Relaxed crystal structures

U2NiGe2 (C2/m), relaxed in r2SCAN:
{"group": "C2/m", "cell": {"a": 10.695, "b": 3.975, "c": 9.338, "beta": 109.77}, "sites": [["U", "4i", 0.0161, 0, 0.3713], ["U", "4i", 0.2081, 0, 0.0725], ["Ni", "4i", 0.2926, 0, 0.6776], ["Ge", "4i", 0.32, 0, 0.4153], ["Ge", "4i", 0.498, 0, 0.1322]]}

CaUPt2Ge2 (Imm2), relaxed in r2SCAN:
{"group": "Imm2", "cell": {"a": 4.39, "b": 7.162, "c": 7.618}, "sites": [["Ca", "2a", 0, 0, 0], ["U", "2b", 0, 0.5, 0.0589], ["Pt", "4d", 0, 0.2683, 0.6984], ["Ge", "4d", 0, 0.1956, 0.363]]}

CaUPt2Ge2 (Pmn21), relaxed in r2SCAN:
{"group": "Pmn2_1", "cell": {"a": 4.438, "b": 7.134, "c": 7.481}, "sites": [["Ca", "2a", 0, 0.7552, 0.7], ["U", "2a", 0, 0.2563, 0.781], ["Pt", "2a", 0, 0.5442, 0.078], ["Pt", "2a", 0, 0.0374, 0.4116], ["Ge", "2a", 0, 0.9409, 0.0769], ["Ge", "2a", 0, 0.4445, 0.4054]]}
